Relaxed structures from a DFT study of an O vacancy near the interface of Al2O3 on 4H-SiC(0001)

They can include metastable forms and reference structures, such as a clean host or a free molecule. Learned potentials proposed many of the starting structures, and made any amorphous part.

A periodic cell (Al50C75H4O80Si75, charge +2), relaxed in r2SCAN:
284
Lattice="11.0974 0 0 -0.4268 11.0892 0 0.2194 0.2714 24.2736" pbc="T T T"
C 8.158 0.793 0.123
C 10.305 3.083 0.224
C 7.298 3.752 0.196
C 4.272 4.468 0.17
C 6.457 6.676 0.171
C 0.434 8.235 0.193
C 5.565 9.632 0.199
C 0.04 0.092 0.303
C 5.159 1.53 0.311
C 3.421 7.528 0.293
C 8.656 8.916 0.266
C 2.206 2.37 0.358
C 1.27 5.251 0.388
C 9.448 5.991 0.41
C 2.563 10.512 0.354
Si 6.466 0.276 0.815
Si 8.584 2.524 0.794
Si 5.595 3.286 0.843
Si 4.732 6.206 0.772
Si 6.877 8.403 0.799
Si 0.45 1.852 0.872
Si 7.711 5.464 0.876
Si 1.688 7.029 0.874
Si 3.922 9.215 0.943
Si 0.844 9.915 0.927
Si 8.981 10.687 0.869
Si 3.483 1.115 1.003
Si 2.628 4.077 1.004
Si 9.899 7.709 0.989
Si 10.684 4.75 1.062
C 6.454 0.308 2.727
C 8.584 2.53 2.72
C 5.59 3.284 2.745
C 4.725 6.241 2.704
C 6.892 8.444 2.713
C 3.461 1.084 2.837
C 0.481 1.813 2.766
C 2.608 4.042 2.845
C 7.717 5.485 2.768
C 1.74 6.983 2.773
C 9.873 7.716 2.838
C 3.875 9.222 2.796
C 0.901 9.935 2.797
C 9.007 10.675 2.759
C 10.702 4.751 2.883
Si 1.745 0.575 3.428
Si 9.856 1.313 3.394
Si 6.879 2.04 3.37
Si 3.903 2.811 3.446
Si 8.979 4.246 3.43
Si 6.009 5.009 3.389
Si 3.037 5.774 3.421
Si 8.149 7.212 3.408
Si 5.177 7.957 3.372
Si 2.174 8.702 3.43
Si 10.282 9.449 3.431
Si 7.301 10.171 3.384
Si 4.332 10.931 3.427
Si 0.899 3.522 3.461
Si 0.049 6.488 3.466
C 1.752 0.568 5.311
C 9.862 1.312 5.293
C 6.873 2.04 5.277
C 3.896 2.793 5.323
C 0.905 3.52 5.333
C 8.996 4.256 5.315
C 6.014 5.008 5.287
C 3.038 5.755 5.311
C 0.052 6.482 5.337
C 8.151 7.219 5.3
C 5.17 7.958 5.276
C 2.181 8.697 5.314
C 10.289 9.447 5.312
C 7.3 10.171 5.282
C 4.318 10.919 5.307
Si 6.452 0.315 5.922
Si 3.463 1.062 5.934
Si 0.472 1.795 5.94
Si 8.572 2.533 5.93
Si 5.607 3.282 5.928
Si 2.614 4.024 5.945
Si 10.712 4.751 5.947
Si 7.721 5.496 5.931
Si 4.746 6.239 5.933
Si 9.86 7.718 5.936
Si 6.872 8.45 5.926
Si 3.894 9.19 5.931
Si 0.902 9.929 5.938
Si 9.003 10.675 5.923
Si 1.758 6.974 5.954
C 6.444 0.308 7.808
C 3.464 1.058 7.815
C 0.479 1.79 7.821
C 8.57 2.531 7.82
C 5.611 3.282 7.816
C 2.616 4.015 7.829
C 10.716 4.747 7.828
C 7.733 5.498 7.815
C 4.749 6.235 7.824
C 1.759 6.962 7.837
C 9.864 7.717 7.812
C 6.869 8.447 7.815
C 3.892 9.187 7.825
C 0.909 9.919 7.82
C 9.004 10.672 7.807
Si 8.139 0.802 8.442
Si 5.177 1.552 8.434
Si 10.282 3.014 8.439
Si 8.575 8.942 8.441
Si 10.721 11.147 8.434
Si 2.19 2.288 8.45
Si 7.311 3.789 8.465
Si 4.328 4.507 8.451
Si 1.328 5.234 8.463
Si 9.439 5.995 8.451
Si 6.46 6.72 8.469
Si 3.467 7.462 8.461
Si 0.475 8.192 8.455
Si 5.597 9.674 8.47
Si 2.613 10.425 8.451
C 8.118 0.791 10.343
C 5.178 1.56 10.312
C 10.271 2.997 10.322
C 9.459 6.006 10.326
C 8.572 8.944 10.319
C 10.725 11.131 10.318
C 2.197 2.288 10.364
C 7.322 3.803 10.39
C 4.33 4.496 10.352
C 1.33 5.212 10.371
C 6.468 6.711 10.362
C 3.46 7.453 10.362
C 0.487 8.181 10.355
C 5.588 9.664 10.389
C 2.617 10.434 10.356
Si 0.472 1.774 10.905
Si 8.559 2.51 10.899
Si 5.621 3.273 10.941
Si 9.86 7.73 10.95
Si 0.913 9.909 10.941
Si 8.995 10.66 10.896
Si 6.407 0.305 10.991
Si 3.486 1.072 10.955
Si 2.626 4.009 10.953
Si 10.694 4.733 10.952
Si 7.79 5.545 11.047
Si 4.764 6.227 10.962
Si 1.754 6.926 10.958
Si 6.879 8.429 11.017
Si 3.877 9.174 10.964
H 0.491 1.721 12.383
O 10.594 4.653 12.54
H 4.723 6.199 12.457
O 9.066 10.724 12.537
O 6.191 0.369 12.637
O 3.619 1.147 12.643
O 8.452 2.44 12.573
O 5.606 3.175 12.623
O 2.779 4.006 12.642
O 1.847 6.875 12.625
O 9.755 7.902 12.607
O 6.93 8.294 12.622
O 3.736 9.265 12.635
O 0.922 9.762 12.598
O 8.018 5.692 12.688
Al 4.249 10.87 13.491
Al 4.009 2.871 13.572
Al 9.349 4.085 13.645
Al 8.135 7.414 13.558
Al 2.071 8.476 13.605
Al 10.153 9.451 13.623
Al 9.561 1.051 13.732
Al 6.902 2.332 13.743
Al 2.563 5.392 13.923
O 10.32 2.611 14.169
O 10.468 11.116 14.395
O 7.968 1.015 14.611
O 7.727 3.746 14.606
O 8.754 8.895 14.633
O 2.744 10.139 14.648
O 5.098 1.878 14.663
O 2.897 7.054 14.727
O 0.504 8.739 14.662
O 3.921 4.335 14.761
Al 1.093 11.023 14.753
O 2.037 1.636 14.885
Al 0.719 2.77 15.049
O 1.279 4.515 14.973
O 9.766 5.198 15.054
O 5.14 10.487 15.213
O 7.667 6.819 15.262
Al 7.975 5.122 15.713
Al 6.726 11.163 15.792
Al 0.138 5.437 15.971
Al 3.842 9.526 16.058
Al 8.22 8.385 16.23
Al 4.753 1.229 16.269
Al 4.427 4.28 16.437
Al 0.363 8.56 16.398
Al 2.839 7.081 16.477
O 0.557 10.605 16.546
O 0.947 6.862 16.585
O 11.008 2.362 16.668
O 6.201 4.33 16.794
O 4.539 7.954 16.789
O 6.404 1.317 16.928
O 2.287 8.804 16.865
O 7.43 10.001 16.902
O 4.041 2.631 17.18
O 9.818 8.529 17.177
O 3.511 10.938 17.199
O 8.9 5.034 17.328
O 3.24 5.462 17.284
Al 0.244 0.878 17.526
Al 6.849 2.898 17.683
O 0.351 4.685 17.664
O 7.371 7.458 17.711
Al 1.853 10.351 17.726
Al 10.041 3.538 17.758
O 8.535 2.579 18.071
Al 5.682 7.733 18.119
O 1.869 0.91 18.408
Al 1.901 5.062 18.424
Al 8.675 6.447 18.368
Al 3.27 1.974 18.627
O 9.7 11.192 18.568
Al 7.171 10.298 18.678
O 0.786 9.26 18.829
O 5.639 9.412 18.877
Al 9.966 9.143 18.984
O 2.361 3.45 19.212
O 10.606 2.608 19.269
O 6.131 3.382 19.347
Al 9.143 1.445 19.409
O 5.331 6.431 19.413
O 9.874 7.245 19.405
O 7.359 0.786 19.552
O 4.492 0.919 19.604
O 8.265 9.334 19.633
O 1.738 6.371 19.718
O 8.096 5.523 19.761
Al 4.356 10.163 19.774
Al 6.434 5.068 19.913
Al 1.641 8.168 19.897
O 3.435 8.479 19.868
Al 0.967 2.846 20.155
Al 5.907 1.969 20.448
Al 4.319 7.076 20.786
Al 9.403 6.296 20.927
O 10.291 9.668 21.016
O 1.493 1.381 21.063
O 9.575 1.117 21.207
O 0.661 4.193 21.21
Al 8.51 9.182 21.431
Al 11.123 0.288 21.512
O 4.4 2.64 21.532
Al 1.48 5.794 21.505
O 1.535 8.922 21.528
O 4.392 10.222 21.532
O 3.405 5.663 21.572
O 6.394 5.097 21.75
O 11.029 6.887 21.694
O 8.219 7.394 21.681
O 5.636 7.868 21.716
O 7.171 2.302 21.79
O 9.228 4.699 21.998
O 7.2 10.32 21.96
Al 2.979 1.59 22.112
Al 8.21 0.907 22.401
Al 2.908 9.557 22.383
Al 7.631 3.939 22.509
Al 6.785 6.767 22.5
Al -0.022 8.565 22.532
Al 5.704 9.525 22.54
Al 3.992 4.198 22.584
Al 10.802 4.215 22.76
O 3.579 8.162 23.135
O 9.328 9.124 23.119
O 2.665 11.16 23.084
O 2.614 2.943 23.159
O 1.193 5.289 23.235
O -0.07 11.332 23.152
H 5.347 1.796 23.49
H 9.72 6.315 23.597

A periodic cell (Al50C75H4O80Si75, charge +2), relaxed in r2SCAN:
284
Lattice="11.0974 0 0 -0.4268 11.0892 0 0.2194 0.2714 24.2736" pbc="T T T"
C 8.158 0.81 0.118
C 5.553 9.665 0.125
C 7.296 3.769 0.205
C 4.265 4.485 0.217
C 6.448 6.692 0.206
C 3.389 7.563 0.184
C 0.021 0.152 0.308
C 5.158 1.561 0.329
C 10.288 3.093 0.256
C 0.418 8.236 0.254
C 8.668 8.943 0.262
C 2.606 10.535 0.295
C 2.191 2.376 0.399
C 1.244 5.251 0.361
C 9.435 6.01 0.409
Si 6.463 0.293 0.794
Si 8.576 2.529 0.807
Si 4.708 6.24 0.753
Si 1.682 7.038 0.843
Si 6.866 8.439 0.763
Si 0.436 1.871 0.926
Si 5.593 3.304 0.864
Si 7.703 5.482 0.888
Si 3.904 9.241 0.878
Si 0.861 9.954 0.856
Si 8.98 10.712 0.882
Si 3.48 1.118 1.011
Si 2.607 4.088 1.021
Si 9.888 7.723 1.002
Si 10.664 4.763 1.057
C 6.446 0.315 2.717
C 8.572 2.539 2.73
C 4.708 6.263 2.691
C 6.883 8.466 2.692
C 3.454 1.094 2.843
C 0.472 1.837 2.804
C 5.584 3.296 2.757
C 7.709 5.498 2.773
C 1.736 6.989 2.752
C 9.859 7.729 2.845
C 3.871 9.222 2.753
C 0.896 9.965 2.755
C 8.998 10.689 2.768
C 2.593 4.058 2.857
C 10.691 4.766 2.882
Si 1.738 0.588 3.428
Si 9.846 1.325 3.406
Si 6.868 2.045 3.372
Si 3.893 2.82 3.446
Si 8.969 4.256 3.432
Si 5.996 5.026 3.381
Si 3.028 5.791 3.416
Si 8.135 7.229 3.401
Si 5.166 7.975 3.352
Si 2.166 8.718 3.392
Si 10.282 9.467 3.416
Si 7.292 10.182 3.38
Si 4.324 10.931 3.408
Si 0.886 3.542 3.474
Si 0.041 6.501 3.455
C 1.744 0.572 5.311
C 9.851 1.316 5.301
C 6.862 2.04 5.279
C 3.885 2.797 5.322
C 0.894 3.529 5.341
C 8.985 4.259 5.317
C 6.002 5.015 5.282
C 3.03 5.763 5.306
C 0.043 6.488 5.33
C 8.138 7.228 5.294
C 5.161 7.967 5.264
C 2.172 8.705 5.291
C 10.285 9.456 5.304
C 7.291 10.175 5.281
C 4.31 10.919 5.297
Si 6.442 0.314 5.919
Si 3.456 1.063 5.926
Si 0.463 1.799 5.939
Si 8.561 2.533 5.93
Si 5.597 3.285 5.92
Si 2.605 4.031 5.938
Si 10.7 4.758 5.943
Si 7.71 5.503 5.921
Si 4.737 6.249 5.922
Si 1.749 6.982 5.939
Si 9.851 7.726 5.923
Si 6.86 8.456 5.92
Si 3.882 9.193 5.918
Si 0.896 9.934 5.93
Si 8.995 10.678 5.922
C 6.432 0.3 7.812
C 3.457 1.055 7.813
C 0.47 1.786 7.821
C 8.56 2.523 7.82
C 5.603 3.277 7.81
C 2.608 4.014 7.82
C 10.704 4.744 7.823
C 7.724 5.499 7.804
C 4.74 6.238 7.815
C 1.75 6.962 7.824
C 9.853 7.718 7.803
C 6.858 8.446 7.814
C 3.878 9.185 7.821
C 0.901 9.918 7.816
C 8.993 10.669 7.811
Si 5.169 1.546 8.431
Si 2.181 2.286 8.439
Si 10.272 3.009 8.436
Si 7.308 3.787 8.446
Si 4.32 4.508 8.432
Si 1.318 5.232 8.446
Si 9.43 5.994 8.438
Si 0.465 8.189 8.442
Si 8.565 8.939 8.439
Si 10.712 11.142 8.433
Si 8.124 0.793 8.451
Si 6.451 6.718 8.461
Si 3.455 7.459 8.452
Si 5.582 9.665 8.471
Si 2.602 10.424 8.451
C 5.169 1.548 10.317
C 10.26 2.983 10.32
C 4.325 4.491 10.327
C 1.32 5.202 10.349
C 9.454 5.998 10.313
C 0.479 8.17 10.34
C 8.563 8.935 10.321
C 10.716 11.121 10.321
C 8.095 0.773 10.368
C 2.186 2.285 10.351
C 7.325 3.797 10.358
C 6.462 6.701 10.357
C 3.444 7.44 10.359
C 5.565 9.638 10.398
C 2.603 10.432 10.37
Si 0.466 1.765 10.903
Si 8.545 2.501 10.895
Si 5.629 3.274 10.893
Si 2.621 4.005 10.922
Si 10.688 4.722 10.936
Si 4.757 6.217 10.95
Si 1.736 6.91 10.943
Si 9.856 7.718 10.938
Si 0.897 9.891 10.945
Si 8.988 10.65 10.905
Si 6.373 0.271 11.019
Si 3.471 1.082 10.952
Si 7.787 5.531 11.028
Si 6.873 8.413 11.02
Si 3.849 9.155 10.966
H 0.508 1.708 12.38
H 4.716 6.186 12.444
O 10.61 4.645 12.525
O 8.429 2.454 12.57
O 5.651 3.213 12.565
O 2.792 4.006 12.609
O 1.814 6.839 12.613
O 9.77 7.878 12.598
O 6.948 8.274 12.626
O 0.894 9.698 12.602
O 9.083 10.707 12.552
O 6.089 0.258 12.664
O 3.596 1.188 12.659
O 8.026 5.663 12.669
O 3.647 9.238 12.656
Al 4.088 2.948 13.5
Al 8.161 7.376 13.539
Al 4.097 10.852 13.46
Al 9.364 4.07 13.622
Al 2.055 8.407 13.609
Al 10.179 9.43 13.619
Al 9.573 1.005 13.765
Al 6.932 2.386 13.754
Al 2.531 5.356 13.902
O 10.325 2.58 14.132
O 10.456 11.067 14.457
O 7.962 0.992 14.611
O 5.235 2.034 14.603
O 7.758 3.748 14.622
O 3.938 4.352 14.711
O 2.859 7.011 14.712
O 0.55 8.784 14.72
O 8.816 8.822 14.651
O 2.815 10.17 14.784
O 1.278 4.427 14.946
Al 1.056 10.912 14.935
O 2.005 1.519 15.008
O 9.773 5.204 15.014
Al 0.706 2.672 15.057
O 7.641 6.784 15.225
O 5.053 10.718 15.574
Al 8.014 5.12 15.711
Al 0.14 5.355 15.943
Al 6.806 11.232 15.915
Al 4.962 1.347 16.152
Al 8.175 8.307 16.204
Al 3.822 9.536 16.292
Al 4.444 4.262 16.385
Al 2.821 7.036 16.464
Al 0.33 8.475 16.451
O 10.915 2.244 16.621
O 0.929 6.783 16.56
O 0.52 10.494 16.705
O 6.191 4.337 16.817
O 4.505 7.908 16.819
O 2.23 8.733 16.901
O 7.477 9.945 16.88
O 6.516 1.458 16.979
O 4.021 2.552 17.063
O 3.248 5.392 17.219
O 8.94 5.019 17.321
O 9.753 8.265 17.267
O 0.381 4.555 17.591
Al 0.246 0.88 17.657
O 7.31 7.396 17.665
Al 6.907 3.013 17.805
Al 10.073 3.452 17.755
O 3.575 10.567 17.859
Al 1.789 10.172 17.964
Al 5.64 7.678 18.171
O 8.563 2.636 18.29
Al 1.93 4.921 18.35
Al 8.766 6.53 18.29
O 1.908 0.83 18.448
Al 3.286 1.951 18.558
O 9.671 11.019 18.553
Al 7.258 10.096 18.675
O 0.717 9.066 18.933
O 5.656 9.332 18.882
O 10.789 2.342 19.125
Al 9.955 9.162 19.076
O 2.394 3.372 19.172
Al 9.164 1.295 19.442
O 6.121 3.516 19.412
Al 4.576 10.599 19.431
O 7.456 0.57 19.46
O 5.175 6.525 19.537
O 10.017 7.018 19.532
O 4.638 1.265 19.564
O 7.952 5.633 19.65
O 1.741 6.091 19.645
O 8.234 9.032 19.624
Al 6.314 5.204 19.955
Al 1.266 7.773 20.006
Al 1.03 2.734 20.157
O 2.948 8.31 20.501
Al 5.809 2.221 20.596
Al 9.163 6.141 20.842
O 10.176 9.61 20.918
O 1.647 1.353 21.077
Al 4.19 7.146 21.065
O 9.707 1.055 21.169
O 0.659 4.089 21.197
O 4.448 10.301 21.217
Al 1.589 5.659 21.493
Al 8.528 9.125 21.451
O 0.585 7.223 21.587
Al -0.127 11.175 21.573
O 4.428 2.706 21.669
O 3.423 5.575 21.665
O 7.237 2.314 21.755
O 6.439 5.146 21.782
O 8.288 7.334 21.789
O 5.663 7.924 21.782
O 9.258 4.673 21.945
O 1.2 9.848 21.859
O 7.275 10.33 21.934
Al 2.91 9.55 21.993
Al 3.034 1.562 22.196
Al 8.361 0.901 22.376
Al 5.697 9.66 22.413
Al 7.638 3.943 22.526
Al 6.781 6.807 22.565
Al 0.092 8.65 22.636
Al 3.967 4.179 22.693
Al 10.825 4.093 22.752
O 3.444 8.155 22.992
O 9.406 9.186 23.119
O 2.989 11.133 23.075
O 11.258 0.672 23.178
O 2.584 2.937 23.197
O 1.113 5.26 23.209
H 5.355 1.819 23.511
H 9.707 6.324 23.592

A periodic cell (Al50C75H4O80Si75), relaxed in r2SCAN:
284
Lattice="11.0974 0 0 -0.4268 11.0892 0 0.2194 0.2714 24.2736" pbc="T T T"
C 8.16 0.794 0.128
C 5.553 9.643 0.141
C 10.298 3.084 0.25
C 7.304 3.755 0.195
C 4.281 4.462 0.187
C 6.456 6.676 0.182
C 3.383 7.541 0.237
C 8.672 8.928 0.249
C 0.01 0.137 0.292
C 5.165 1.539 0.328
C 0.416 8.199 0.297
C 2.597 10.513 0.298
C 2.215 2.355 0.367
C 1.259 5.236 0.374
C 9.439 5.995 0.417
Si 4.714 6.219 0.742
Si 6.467 0.274 0.792
Si 8.583 2.516 0.796
Si 5.601 3.287 0.85
Si 6.867 8.422 0.752
Si 0.858 9.936 0.846
Si 0.453 1.858 0.896
Si 7.704 5.466 0.875
Si 1.687 7.014 0.885
Si 3.901 9.226 0.889
Si 8.98 10.698 0.882
Si 3.484 1.096 1.004
Si 2.626 4.068 0.993
Si 9.883 7.706 1.017
Si 10.675 4.748 1.055
C 6.45 0.304 2.721
C 8.581 2.531 2.728
C 4.716 6.247 2.691
C 6.888 8.452 2.692
C 3.461 1.081 2.842
C 0.483 1.826 2.788
C 5.592 3.284 2.753
C 2.604 4.044 2.843
C 7.713 5.487 2.77
C 1.736 6.976 2.783
C 3.875 9.215 2.768
C 0.893 9.955 2.756
C 8.999 10.674 2.772
C 10.698 4.756 2.885
C 9.857 7.717 2.858
Si 1.744 0.577 3.423
Si 9.856 1.315 3.397
Si 6.876 2.035 3.367
Si 3.9 2.808 3.44
Si 8.976 4.247 3.429
Si 6.002 5.014 3.379
Si 3.035 5.774 3.417
Si 8.136 7.217 3.405
Si 5.17 7.964 3.35
Si 2.168 8.711 3.399
Si 10.285 9.457 3.42
Si 7.295 10.171 3.379
Si 4.329 10.922 3.412
Si 0.897 3.53 3.465
Si 0.043 6.49 3.467
C 1.75 0.567 5.311
C 9.862 1.313 5.298
C 6.872 2.038 5.277
C 3.893 2.792 5.321
C 0.903 3.524 5.34
C 8.994 4.257 5.317
C 6.01 5.01 5.282
C 3.037 5.755 5.31
C 0.047 6.483 5.34
C 8.144 7.222 5.299
C 5.168 7.961 5.266
C 2.177 8.702 5.298
C 10.292 9.45 5.308
C 7.298 10.17 5.283
C 4.318 10.917 5.301
Si 6.451 0.314 5.918
Si 3.462 1.059 5.929
Si 0.473 1.795 5.942
Si 8.571 2.532 5.929
Si 5.605 3.282 5.92
Si 2.613 4.025 5.943
Si 10.709 4.753 5.949
Si 7.718 5.499 5.925
Si 4.745 6.243 5.924
Si 1.756 6.978 5.945
Si 9.856 7.722 5.931
Si 6.868 8.452 5.923
Si 3.89 9.19 5.921
Si 0.902 9.93 5.937
Si 9.004 10.675 5.923
C 6.447 0.308 7.806
C 3.465 1.055 7.813
C 0.481 1.787 7.825
C 8.573 2.53 7.819
C 5.612 3.282 7.808
C 2.616 4.015 7.827
C 10.715 4.747 7.83
C 7.733 5.501 7.808
C 4.749 6.238 7.815
C 1.758 6.963 7.83
C 9.861 7.72 7.81
C 6.87 8.449 7.813
C 3.888 9.187 7.82
C 0.909 9.916 7.822
C 9.007 10.672 7.811
Si 8.142 0.801 8.449
Si 5.178 1.552 8.43
Si 10.284 3.012 8.443
Si 4.329 4.51 8.442
Si 8.576 8.945 8.449
Si 10.724 11.143 8.445
Si 2.194 2.286 8.452
Si 7.315 3.79 8.455
Si 1.33 5.236 8.462
Si 9.438 5.999 8.45
Si 6.459 6.723 8.462
Si 3.465 7.462 8.458
Si 0.473 8.189 8.457
Si 5.597 9.674 8.465
Si 2.61 10.424 8.46
C 5.181 1.56 10.304
C 10.277 2.993 10.324
C 4.334 4.499 10.336
C 9.458 6.009 10.323
C 8.576 8.948 10.33
C 10.733 11.124 10.331
C 8.126 0.791 10.351
C 2.205 2.286 10.363
C 7.33 3.807 10.367
C 1.333 5.212 10.367
C 6.468 6.715 10.35
C 3.458 7.452 10.356
C 0.483 8.169 10.352
C 5.59 9.664 10.373
C 2.612 10.431 10.371
Si 0.482 1.77 10.914
Si 8.56 2.516 10.907
Si 5.633 3.278 10.916
Si 2.632 4.01 10.947
Si 10.694 4.733 10.948
Si 9.005 10.664 10.927
Si 6.41 0.303 10.988
Si 3.494 1.073 10.973
Si 7.786 5.549 11.039
Si 4.766 6.229 10.953
Si 1.755 6.926 10.969
Si 9.859 7.728 10.971
Si 6.878 8.432 11.013
Si 3.882 9.171 10.964
Si 0.909 9.885 10.97
H 0.522 1.72 12.388
H 4.73 6.2 12.445
O 10.586 4.664 12.531
O 6.19 0.347 12.621
O 8.441 2.475 12.57
O 5.64 3.211 12.586
O 2.795 4.013 12.627
O 1.839 6.869 12.632
O 9.746 7.895 12.629
O 6.925 8.3 12.615
O 3.771 9.255 12.618
O 0.882 9.666 12.615
O 9.102 10.735 12.566
O 3.648 1.161 12.656
O 7.995 5.707 12.67
Al 4.069 2.926 13.542
Al 4.261 10.815 13.48
Al 8.121 7.415 13.567
Al 9.366 4.079 13.657
Al 2.004 8.459 13.694
Al 10.179 9.421 13.705
Al 9.597 1.017 13.796
Al 6.926 2.365 13.762
Al 2.56 5.405 13.929
O 10.35 2.599 14.134
O 10.499 11.088 14.473
O 7.981 1.015 14.612
O 5.188 1.988 14.633
O 7.76 3.759 14.613
O 2.705 10.079 14.622
O 3.963 4.394 14.714
O 2.844 7.052 14.749
O 8.718 8.901 14.659
O 0.462 8.718 14.791
O 1.28 4.518 14.935
O 2.038 1.621 14.957
O 9.774 5.216 15.032
Al 1.111 11.001 14.964
Al 0.726 2.764 15.067
O 7.635 6.807 15.244
O 5.134 10.497 15.154
Al 7.98 5.129 15.748
Al 6.694 11.184 15.792
Al 0.149 5.46 15.954
Al 3.794 9.621 16.098
Al 4.759 1.362 16.216
Al 8.107 8.37 16.236
Al 4.485 4.363 16.395
Al 2.846 7.127 16.511
O 10.953 2.302 16.621
Al 0.386 8.587 16.606
O 0.947 6.861 16.659
O 0.601 10.547 16.706
O 6.269 4.383 16.764
O 4.538 7.99 16.767
O 6.414 1.383 16.898
O 2.312 8.826 16.92
O 7.348 10.005 16.919
O 3.436 11.153 17
O 4.065 2.755 17.116
O 3.28 5.478 17.241
O 8.976 5.1 17.332
O 9.67 8.349 17.273
Al 0.295 0.885 17.546
O 0.417 4.579 17.535
Al 6.87 2.945 17.704
Al 10.074 3.523 17.738
O 7.271 7.437 17.697
O 8.553 2.624 18.1
Al 1.982 10.258 18.122
Al 5.6 7.779 18.172
Al 1.947 4.924 18.335
Al 8.765 6.598 18.292
O 1.828 0.997 18.459
Al 3.313 1.975 18.531
O 9.669 11.181 18.488
Al 7.014 10.29 18.707
O 0.582 9.015 18.762
O 5.459 9.452 18.895
Al 9.853 9.389 18.958
O 10.671 2.578 19.222
O 2.424 3.408 19.195
Al 9.187 1.432 19.416
O 6.178 3.48 19.354
O 7.393 0.806 19.538
O 4.635 1.175 19.491
O 5.182 6.53 19.51
O 10.076 7.004 19.513
O 1.637 6.04 19.65
O 8.131 9.232 19.56
Al 4.04 10.403 19.553
O 7.985 5.677 19.665
Al 6.345 5.18 19.902
Al 0.899 7.655 19.906
Al 1.052 2.716 20.133
Al 5.985 2.023 20.422
O 2.738 8.102 20.657
O 10.141 9.654 20.807
Al 9.225 6.169 20.861
Al 4.143 7.076 21.01
O 9.705 1.044 21.138
O 1.629 1.328 21.105
O 0.72 4.048 21.246
O 4.359 10.208 21.331
Al 8.508 9.172 21.381
Al 1.607 5.65 21.48
O 4.531 2.6 21.619
O 3.443 5.491 21.631
O 0.366 7.123 21.606
Al -0.139 11.153 21.575
O 8.256 7.378 21.72
O 7.298 2.316 21.762
O 6.448 5.132 21.752
O 5.591 7.885 21.792
O 7.243 10.333 21.947
O 9.276 4.695 21.962
Al 2.808 9.432 22.008
O 1.097 9.801 21.978
Al 3.109 1.502 22.128
Al 8.387 0.904 22.367
Al 5.658 9.629 22.423
Al 7.647 3.938 22.499
Al 6.769 6.801 22.517
Al 4.042 4.092 22.626
Al 10.849 4.092 22.742
Al 0.055 8.56 22.698
O 3.386 8.111 23.079
O 9.405 9.153 23.095
O 2.928 11.094 23.096
O 11.103 0.649 23.177
O 2.667 2.873 23.172
O 1.139 5.268 23.225
H 5.362 1.801 23.508
H 9.713 6.309 23.601
